Relaxed surfaces of OK4Rb2 (P-6m2)

Miller indices refer to the conventional cell with roughly a = 13.8 Å, c = 8.1 Å. A slab's termination, or an adsorbate's site, needn't be the most stable one. Unless it was free, the lattice is the bulk crystal's, which may come from another functional.

A (11-20) slab (24 K, 6 O and 12 Rb atoms), relaxed in r2SCAN with the first 12 atoms held:
42
Lattice="8.3834 0 0 0 24.2807 0 0 0 29.5581" pbc="T T F"
O 0 13.23 13.163
K 0 10.711 13.75
Rb 4.192 21.68 13.778
Rb 0 18.694 13.941
K 1.87 14.06 14.599
K 6.514 14.06 14.599
K 1.87 1.919 14.959
K 6.514 1.919 14.959
Rb 0 6.554 15.617
Rb 4.192 9.539 15.78
K 0 22.851 15.808
O 0 1.09 16.396
K 1.881 14.381 8.108
K 6.502 14.381 8.108
K 0 10.886 8.673
Rb 0 19.18 8.651
Rb 4.192 21.935 8.763
O 0 13.346 9.359
Rb 0 23.484 11.046
O 0 10.065 11.113
K 1.874 8.437 11.201
K 6.509 8.437 11.201
Rb 4.192 17.534 11.239
K 1.61 12.213 11.256
K 6.773 12.213 11.256
K 0 15.084 11.339
K 4.192 5.244 13.255
K 4.192 17.384 16.304
K 0 2.943 18.219
K 1.61 0.073 18.303
K 6.773 0.073 18.303
Rb 4.192 5.393 18.319
K 1.874 20.577 18.358
K 6.509 20.577 18.358
O 0 22.205 18.445
Rb 0 11.344 18.512
O 0 1.206 20.199
Rb 4.192 9.794 20.795
Rb 0 7.04 20.907
K 0 23.026 20.885
K 1.881 2.241 21.45
K 6.502 2.241 21.45

A (11-20) slab (24 K, 6 O and 12 Rb atoms), relaxed in r2SCAN with the first 30 atoms held:
42
Lattice="8.3834 0 0 0 24.2807 0 0 0 31.9199" pbc="T T F"
K 1.618 0 12.455
K 6.766 0 12.455
K 0 2.859 12.455
Rb 4.192 5.202 12.455
Rb 0 11.173 12.455
K 4.192 16.187 12.455
K 1.87 20.442 12.455
K 6.514 20.442 12.455
O 0 22.1 12.455
O 0 1.09 14.343
K 0 22.851 14.931
Rb 4.192 9.539 14.959
Rb 0 6.554 15.122
K 1.87 1.919 15.78
K 6.514 1.919 15.78
K 1.87 14.06 16.14
K 6.514 14.06 16.14
Rb 0 18.694 16.798
K 0 10.711 16.989
Rb 4.192 21.68 16.961
O 0 13.23 17.576
K 4.192 4.047 19.465
K 1.87 8.302 19.465
K 6.514 8.302 19.465
O 0 9.96 19.465
K 1.618 12.14 19.465
K 6.766 12.14 19.465
K 0 14.999 19.465
Rb 4.192 17.343 19.465
Rb 0 23.313 19.465
Rb 4.192 21.533 8.157
K 1.878 1.968 9.217
K 6.505 1.968 9.217
Rb 0 6.869 9.946
K 0 22.837 9.953
O 0 1.06 10.558
O 0 13.2 21.362
K 0 10.697 21.967
Rb 0 19.009 21.974
K 1.878 14.108 22.702
K 6.505 14.108 22.702
Rb 4.192 9.393 23.763

A (10-11) slab (24 K, 6 O and 12 Rb atoms), relaxed in r2SCAN with the first 11 atoms held:
42
Lattice="14.0184 0 0 7.0092 14.7536 0 0 0 29.1471" pbc="T T F"
O 12.13 8.63 12.289
O 15.907 8.63 12.289
K 14.018 10.447 13.001
K 14.018 7.175 13.294
Rb 9.513 14.05 13.641
Rb 18.524 14.05 13.641
K 10.694 9.01 14.299
K 17.343 9.01 14.299
K 7.009 1.634 14.848
Rb 2.667 4.134 15.394
Rb 11.351 4.134 15.394
K 14.018 11.827 8.01
Rb 9.64 14.528 8.519
Rb 18.397 14.528 8.519
K 14.018 8.633 10.393
O 14.018 11.283 10.413
Rb 7.009 10.456 10.863
K 11.514 10.733 10.857
K 16.523 10.733 10.857
Rb 14.018 2.94 11.123
K 14.018 13.718 11.072
K 3.297 6.847 11.272
K 10.722 6.847 11.272
K 7.009 6.098 13.738
O 7.009 1.23 17.331
K 14.018 13.284 17.31
K 4.538 0.646 17.722
K 9.48 0.646 17.722
K 7.009 8.434 17.725
K 7.009 3.676 17.921
Rb 14.018 0.841 18.051
Rb 14.018 7.644 18.052
K 10.691 11.616 18.221
K 17.346 11.616 18.221
O 12.132 13.363 19.329
O 15.905 13.363 19.329
K 7.009 0.45 19.888
K 14.018 11.916 20.347
Rb 2.895 4.492 20.529
Rb 11.124 4.492 20.529
K 10.494 14.026 21.061
K 17.543 14.026 21.061

A (21-30) slab (36 K, 9 O and 18 Rb atoms), relaxed in r2SCAN with the first 40 atoms held:
63
Lattice="8.3834 0 0 0 37.0893 0 0 0 32.2406" pbc="T T F"
K 1.618 26.492 12.212
K 6.766 26.492 12.212
Rb 4.192 11.543 12.539
O 0 24.351 12.624
Rb 0 8.581 12.943
K 1.87 22.723 12.937
K 6.514 22.723 12.937
Rb 4.192 36.333 12.868
K 1.87 3.906 13.173
K 6.514 3.906 13.173
Rb 0 33.432 13.592
K 4.192 18.545 13.741
O 0 27.92 13.86
K 0 0.778 14.639
O 0 3.363 14.74
Rb 0 13.621 14.689
K 0 25.557 14.913
K 1.87 29.005 15.113
K 6.514 29.005 15.113
Rb 4.192 7.758 15.817
K 0 5.457 16.26
K 1.618 2.649 16.8
K 6.766 2.649 16.8
Rb 4.192 24.79 17.127
O 0 0.508 17.212
Rb 4.192 12.49 17.456
Rb 0 21.827 17.531
K 1.87 35.969 17.526
K 6.514 35.969 17.526
K 1.87 17.152 17.761
K 6.514 17.152 17.761
Rb 0 9.589 18.18
K 4.192 31.791 18.33
O 0 4.077 18.448
K 0 14.024 19.228
O 0 16.609 19.329
Rb 0 26.867 19.277
K 0 1.713 19.502
K 1.87 5.162 19.702
K 6.514 5.162 19.702
Rb 4.192 35.425 7.885
Rb 0 32.682 8.258
K 1.884 27.911 8.69
K 6.499 27.911 8.69
Rb 0 0.177 9.916
K 0 24.606 10.027
O 0 27.157 10.128
Rb 4.192 31.707 11.239
K 0 29.311 11.681
Rb 4.192 21.293 20.41
K 4.192 8.81 20.658
K 0 18.773 20.783
K 1.609 15.969 21.398
K 6.774 15.969 21.398
Rb 4.192 26.348 21.813
O 0 13.888 21.939
K 1.874 12.273 22.166
K 6.51 12.273 22.166
Rb 0 23.35 22.617
O 0 17.437 23.049
K 1.883 18.689 24.078
K 6.501 18.689 24.078
K 0 15.15 24.187

A (21-31) slab (36 K, 9 O and 18 Rb atoms), relaxed in r2SCAN with the first 37 atoms held:
63
Lattice="16.3339 0 0 2.5899 21.701 0 0 0 31.4728" pbc="T T F"
O 14.529 16.478 12.391
Rb 10.894 7.126 12.671
K 13.739 19.042 12.806
Rb 8.603 2.544 13.18
Rb 6.893 21.414 13.24
O 11.288 18.084 13.475
K 16.721 16.733 13.563
K 9.096 16.902 13.677
K 15.581 5.631 13.77
K 0.412 1.9 14.159
O 14.621 3.374 14.247
Rb 6.317 9.396 14.202
Rb 10.757 11.999 14.329
K 12.908 16.292 14.399
Rb 4.305 4.674 14.617
K 13.791 1.003 15.278
K 4.741 15.627 15.384
K 11.015 19.562 15.473
K 12.496 4.007 15.581
K 2.771 20.037 15.793
K 1.63 8.935 16
O 16.242 0.741 16.416
Rb 15.197 13.09 16.696
K 15.451 3.305 16.831
Rb 12.906 8.507 17.205
Rb 8.606 5.677 17.265
O 13.001 2.347 17.5
K 2.1 0.996 17.589
K 10.808 1.164 17.702
K 3.549 11.595 17.795
K 4.715 7.864 18.184
Rb 10.619 15.359 18.227
O 2.59 9.337 18.273
K 14.621 0.554 18.424
Rb 15.06 17.963 18.354
Rb 8.608 10.638 18.643
K 1.76 6.967 19.303
K 11.904 18.715 7.982
K 13.974 21.287 9.809
K 15.061 17.592 10.104
O 12.893 19.059 10.186
Rb 2.741 20.204 10.725
K 12.087 16.75 11.303
K 10.776 19.785 11.568
K 13.598 2.943 12.026
K 14.715 14.025 11.985
K 6.46 1.378 17.369
Rb 7.199 18.714 18.161
K 12.718 3.857 19.467
K 16.729 9.933 19.556
K 4.368 4.33 19.939
O 4.184 6.752 20.539
K 3.366 9.293 20.833
Rb 3.169 18.85 20.752
Rb 12.847 12.173 21.145
Rb 17.565 14.471 21.066
K 6.467 6.991 21.471
K 10.885 7.759 21.615
O 17.323 8.324 21.565
K 15.211 6.977 21.674
Rb 0.512 2.081 22.292
K 2.58 6.565 22.545
K 16.672 9.981 23.272
